Relaxed structures: Cmc21 Si2N2O(110) on Pnma YCrO3(110)

2 cells of Si2N2O(110) on 1 of YCrO3(110), with [1-10] along [001]; the film is strained by +0.2% and −3.7% in the plane and +0.6% along its normal. The learned potential PET-MAD placed the film on the substrate, for up to three pairs of terminations. DFT then relaxed up to 6 Å on each side of the interface, with the rest of the substrate held and the rest of the film rigid, and the same atoms of each slab alone.

The interface (18 Cr, 32 N, 70 O, 32 Si and 18 Y atoms), relaxed in r2SCAN+rVV10:
170
Lattice="5.2268 0 0 0 9.3357 0 0 0 51.84" pbc="T T F"
O 2.012 0.213 6.728
Y 2.701 2.311 6.695
O 4.929 2.244 6.811
O 3.347 4.389 7.169
Cr 5.004 3.826 7.884
Cr 2.569 8.397 7.983
O 1.651 2.712 8.531
Y 0.214 0.904 8.621
O 0.524 5.33 8.669
O 3.489 7.09 8.889
O 0.995 8.165 9.003
O 3.304 0.484 9.092
Y 2.624 5.008 9.173
O 4.256 3.02 9.468
Cr 5.185 6.779 9.876
Cr 2.661 2.093 10.123
O 1.068 1.116 10.697
Y 2.512 8.466 10.892
O 2.072 3.731 11.018
O 4.188 5.478 11.088
O 1.552 6.435 11.137
O 4.674 8.172 11.292
Y 5.143 3.454 11.472
O 3.653 1.46 11.664
Cr 0 0.481 12.257
Cr 2.613 5.148 12.257
O 1.606 8.839 12.899
Y 0.095 6.888 13.066
O 0.557 2.113 13.212
O 3.621 3.832 13.359
O 1.008 4.828 13.381
O 3.171 6.548 13.528
Y 2.709 1.773 13.674
O 4.219 9.158 13.842
Cr 0 3.512 14.484
Cr 2.613 8.18 14.484
O 1.008 7.203 15.126
Y 2.518 5.252 15.293
O 2.056 0.477 15.439
O 4.219 2.196 15.586
O 1.606 3.192 15.608
O 4.67 4.912 15.755
Y 5.132 0.137 15.901
O 3.621 7.522 16.069
Cr 2.613 1.876 16.711
Cr 0 6.544 16.711
O 1.606 5.567 17.353
Y 0.095 3.616 17.52
O 0.557 8.176 17.666
O 3.621 0.56 17.813
O 1.008 1.556 17.836
O 3.171 3.276 17.983
Y 2.709 7.837 18.129
O 4.219 5.886 18.296
Cr 0 0.24 18.938
Cr 2.613 4.908 18.938
O 1.008 3.931 19.58
Y 2.518 1.98 19.748
O 2.056 6.54 19.894
O 4.219 8.26 20.041
O 1.606 9.256 20.063
O 4.67 1.64 20.21
Y 5.132 6.201 20.356
O 3.621 4.25 20.523
Cr 5.204 3.291 21.146
Cr 2.623 7.933 21.128
O 1.51 2.241 21.775
Y 0.12 0.309 21.975
O 0.554 4.888 22.174
O 3.18 0.018 22.322
O 3.659 6.656 22.297
O 1.043 7.599 22.262
O 4.141 2.726 22.691
Y 2.704 4.609 22.697
Cr 2.592 1.647 23.238
Cr 0.059 6.331 23.468
O 1.204 0.48 24.141
Y 2.621 8.018 24.079
O 1.987 3.117 24.37
O 4.179 5.097 24.526
O 3.814 1.119 24.6
O 1.753 6.018 24.555
O 4.777 7.742 24.595
Y 5.045 3.088 24.754
Cr 5 0.031 25.471
Cr 2.912 5.436 25.967
Y 2.382 1.593 26.26
O 0.281 1.629 26.391
O 3.201 8.733 26.39
O 3.404 3.697 26.631
N 2.942 6.327 27.715
Si 3.341 7.999 27.866
Si 3.636 3.29 28.236
N 3.277 1.683 28.257
O 4.886 8.233 28.368
O 5.143 3.806 28.519
N 2.252 8.674 29.012
N 2.471 4.038 29.243
Si 2.58 5.725 29.331
Si 2.553 0.95 29.553
Si 0.782 7.984 29.552
Si 0.963 3.358 29.692
N 1.079 6.344 29.879
N 1.026 1.679 29.961
O 3.736 6.1 30.424
O 3.557 1.102 30.829
Si 5.196 5.688 31.025
Si 5.154 0.978 31.098
N 0.323 4.027 31.133
N 0.352 8.662 31.078
N 0.211 1.676 32.632
N 0.168 6.349 32.6
Si 0.556 3.336 32.682
Si 0.557 8.002 32.657
O 2.066 3.631 33.182
O 2.066 8.298 33.182
N 4.68 4.018 33.798
N 4.68 8.686 33.798
Si 4.899 1.005 34.11
Si 4.899 5.673 34.11
Si 3.194 3.336 34.31
Si 3.194 8.004 34.31
N 3.413 1.683 34.623
N 3.413 6.351 34.623
O 0.796 1.301 35.244
O 0.796 5.969 35.244
Si 2.308 1.003 35.752
N 2.683 4.016 35.806
Si 2.308 5.671 35.752
N 2.683 8.684 35.806
N 2.521 1.682 37.309
N 2.521 6.35 37.309
Si 2.89 3.338 37.364
Si 2.89 8.006 37.364
O 4.4 3.631 37.878
O 4.4 8.298 37.878
N 1.787 4.018 38.494
N 1.787 8.686 38.494
Si 2.006 1.005 38.806
Si 2.006 5.673 38.806
Si 0.301 3.336 39.006
Si 0.301 8.004 39.006
N 0.52 1.683 39.319
N 0.52 6.351 39.319
O 3.13 1.301 39.94
O 3.13 5.969 39.94
Si 4.642 0.999 40.442
Si 4.642 5.667 40.442
N 5.001 4.011 40.495
N 5.001 8.678 40.495
N 4.877 1.674 42
N 4.877 6.342 42
Si 0.022 3.337 42.052
Si 0.022 8.004 42.052
O 1.556 3.631 42.497
O 1.556 8.299 42.497
N 4.148 4.007 43.2
N 4.148 8.675 43.2
Si 4.323 1.002 43.476
Si 4.323 5.669 43.476
Si 2.624 3.364 43.736
Si 2.624 8.032 43.736
N 2.828 1.685 43.94
N 2.828 6.353 43.94
O 0.192 1.413 44.643
O 0.192 6.081 44.643
Si 1.666 0.811 44.76
Si 1.666 5.478 44.76
N 2.038 3.978 45.179
N 2.038 8.646 45.179

The strained slab of Cmc21 Si2N2O(110) alone (32 N, 16 O and 32 Si atoms), relaxed in r2SCAN+rVV10:
80
Lattice="5.2268 0 0 0 9.3357 0 0 0 30.72" pbc="T T F"
N 3.136 1.645 6.735
N 3.136 6.313 6.735
Si 3.504 3.149 7.141
Si 3.504 7.816 7.141
O 4.979 3.747 7.265
O 4.979 8.415 7.265
N 2.336 4.019 7.956
N 2.336 8.687 7.956
Si 2.546 1.03 8.174
Si 2.546 5.698 8.174
Si 0.845 3.335 8.434
Si 0.845 8.003 8.434
N 1.016 1.673 8.707
N 1.016 6.341 8.707
O 3.607 1.279 9.42
O 3.607 5.947 9.42
Si 5.146 1.001 9.86
N 0.301 4.007 9.912
Si 5.146 5.669 9.86
N 0.301 8.675 9.912
N 0.168 1.674 11.419
N 0.168 6.342 11.419
Si 0.531 3.33 11.475
Si 0.531 7.998 11.475
O 2.041 3.628 11.984
O 2.041 8.295 11.984
N 4.655 4.015 12.601
N 4.655 8.683 12.601
Si 4.874 1.002 12.912
Si 4.874 5.67 12.912
Si 3.169 3.333 13.112
Si 3.169 8.001 13.112
N 3.388 1.68 13.425
N 3.388 6.348 13.425
O 0.77 1.298 14.046
O 0.77 5.966 14.046
Si 2.283 1 14.554
N 2.658 4.013 14.608
Si 2.283 5.668 14.554
N 2.658 8.681 14.608
N 2.496 1.679 16.112
N 2.496 6.347 16.112
Si 2.865 3.335 16.166
Si 2.865 8.003 16.166
O 4.375 3.628 16.68
O 4.375 8.295 16.68
N 1.762 4.015 17.296
N 1.762 8.683 17.296
Si 1.981 1.002 17.608
Si 1.981 5.67 17.608
Si 0.276 3.333 17.808
Si 0.276 8.001 17.808
N 0.495 1.68 18.12
N 0.495 6.348 18.12
O 3.104 1.298 18.742
O 3.104 5.966 18.742
Si 4.616 0.996 19.244
Si 4.616 5.664 19.244
N 4.976 4.008 19.297
N 4.976 8.675 19.297
N 4.851 1.671 20.802
N 4.851 6.339 20.802
Si 5.224 3.333 20.855
Si 5.224 8.001 20.855
O 1.531 3.628 21.299
O 1.531 8.296 21.299
N 4.123 4.004 22.002
N 4.123 8.672 22.002
Si 4.297 0.999 22.278
Si 4.297 5.666 22.278
Si 2.599 3.361 22.538
Si 2.599 8.029 22.538
N 2.803 1.682 22.742
N 2.803 6.349 22.742
O 0.167 1.41 23.445
O 0.167 6.078 23.445
Si 1.641 0.808 23.562
Si 1.641 5.475 23.562
N 2.013 3.975 23.981
N 2.013 8.643 23.981

The interface (18 Cr, 32 N, 70 O, 32 Si and 18 Y atoms), relaxed in r2SCAN+rVV10:
170
Lattice="5.2268 0 0 0 9.3357 0 0 0 51.84" pbc="T T F"
O 2.078 7.225 6.622
O 4.452 8.883 7.026
Y 0.064 6.874 7.09
O 4.149 4.808 7.157
Cr 2.823 8.339 7.83
Cr 0.113 3.844 8.095
O 1.427 2.614 8.295
Y 0.035 0.773 8.662
O 0.78 5.459 8.845
O 3.722 7.095 9.046
O 1.074 8.145 9.04
O 3.078 0.525 9.082
Y 2.896 5.063 9.125
O 4.172 3.048 9.406
Cr 2.528 2.13 10.02
Cr 0.091 6.798 10.128
O 0.974 1.17 10.728
O 2.039 3.777 10.938
Y 2.527 8.548 10.895
O 4.239 5.434 11.16
O 1.613 6.509 11.293
O 4.68 8.199 11.364
Y 5.113 3.379 11.503
O 3.603 1.457 11.657
Cr 0 0.481 12.308
Cr 2.613 5.148 12.308
O 1.606 8.839 12.95
Y 0.095 6.888 13.117
O 0.557 2.113 13.263
O 3.621 3.832 13.41
O 1.008 4.828 13.432
O 3.171 6.548 13.579
Y 2.709 1.773 13.725
O 4.219 9.158 13.893
Cr 0 3.512 14.535
Cr 2.613 8.18 14.535
O 1.008 7.203 15.177
Y 2.518 5.252 15.344
O 2.056 0.477 15.49
O 4.219 2.196 15.637
O 1.606 3.192 15.659
O 4.67 4.912 15.806
Y 5.132 0.137 15.953
O 3.621 7.522 16.12
Cr 2.613 1.876 16.762
Cr 0 6.544 16.762
O 1.606 5.567 17.404
Y 0.095 3.616 17.572
O 0.557 8.176 17.718
O 3.621 0.56 17.864
O 1.008 1.556 17.887
O 3.171 3.276 18.034
Y 2.709 7.837 18.18
O 4.219 5.886 18.347
Cr 0 0.24 18.989
Cr 2.613 4.908 18.989
O 1.008 3.931 19.631
Y 2.518 1.98 19.799
O 2.056 6.54 19.945
O 4.219 8.26 20.092
O 1.606 9.256 20.114
O 4.67 1.64 20.261
Y 5.132 6.201 20.407
O 3.621 4.25 20.575
Cr 0 3.261 21.195
Cr 2.605 7.952 21.244
O 1.593 2.272 21.885
Y 0.076 0.339 22.076
O 0.519 4.902 22.168
O 3.613 6.621 22.276
O 0.966 7.634 22.28
Y 2.687 4.574 22.563
O 3.138 9.294 22.597
O 4.228 2.58 22.744
Cr 5.195 6.374 23.353
Cr 2.67 1.643 23.5
O 1.055 0.759 24.268
O 2.137 3.299 24.347
O 1.577 6.008 24.377
O 4.21 4.971 24.451
Y 2.545 8.06 24.553
Y 5.213 2.927 24.708
O 4.735 7.922 24.664
O 3.741 1.171 25.073
Cr 2.546 4.861 25.513
Cr 0.002 0.26 25.792
Y 5.199 6.293 26.242
O 0.884 4.194 26.407
O 3.102 6.402 26.358
O 1.236 8.327 26.497
N 0.532 1.716 27.496
Si 1.04 3.319 27.81
Si 1.4 7.957 28.118
O 2.612 3.57 28.246
N 0.994 6.368 28.191
O 2.886 8.5 28.413
N 5.21 4.021 28.97
N 0.181 8.738 29.044
Si 0.265 1.095 29.121
Si 3.723 3.328 29.456
Si 0.277 5.636 29.486
Si 3.929 8.049 29.586
N 4.019 1.692 29.772
N 3.974 6.371 29.868
O 1.449 1.436 30.218
O 1.27 5.814 30.764
Si 2.888 1.039 30.889
N 3.272 4.015 30.97
Si 2.869 5.671 31.002
N 3.269 8.716 31.019
N 3.07 1.7 32.476
Si 3.479 3.349 32.545
N 3.158 6.366 32.532
Si 3.484 8.028 32.572
O 4.991 3.651 33.07
O 4.991 8.319 33.07
N 2.379 4.039 33.687
N 2.379 8.707 33.687
Si 2.598 1.026 33.998
Si 2.598 5.694 33.998
Si 0.892 3.357 34.199
Si 0.892 8.024 34.199
N 1.112 1.704 34.511
N 1.112 6.371 34.511
O 3.721 1.321 35.133
O 3.721 5.989 35.133
Si 0.006 1.024 35.64
Si 0.006 5.691 35.64
N 0.381 4.037 35.694
N 0.381 8.704 35.694
N 0.22 1.703 37.198
N 0.22 6.37 37.198
Si 0.588 3.359 37.252
Si 0.588 8.027 37.252
O 2.098 3.651 37.766
O 2.098 8.319 37.766
N 4.713 4.039 38.383
N 4.713 8.707 38.383
Si 4.932 1.026 38.694
Si 4.932 5.694 38.694
Si 3.226 3.357 38.894
Si 3.226 8.024 38.894
N 3.446 1.704 39.207
N 3.446 6.371 39.207
O 0.828 1.321 39.828
O 0.828 5.989 39.828
Si 2.34 1.02 40.33
Si 2.34 5.688 40.33
N 2.7 4.031 40.384
N 2.7 8.699 40.384
N 2.575 1.695 41.889
Si 2.948 3.357 41.941
N 2.575 6.363 41.889
Si 2.948 8.025 41.941
O 4.482 3.652 42.386
O 4.482 8.32 42.386
N 1.847 4.028 43.088
N 1.847 8.695 43.088
Si 2.021 1.022 43.365
Si 2.021 5.69 43.365
Si 0.323 3.385 43.624
Si 0.323 8.053 43.624
N 0.527 1.706 43.829
N 0.527 6.373 43.829
O 3.117 1.434 44.532
O 3.117 6.102 44.532
Si 4.591 0.831 44.649
Si 4.591 5.499 44.649
N 4.963 3.999 45.068
N 4.963 8.666 45.068
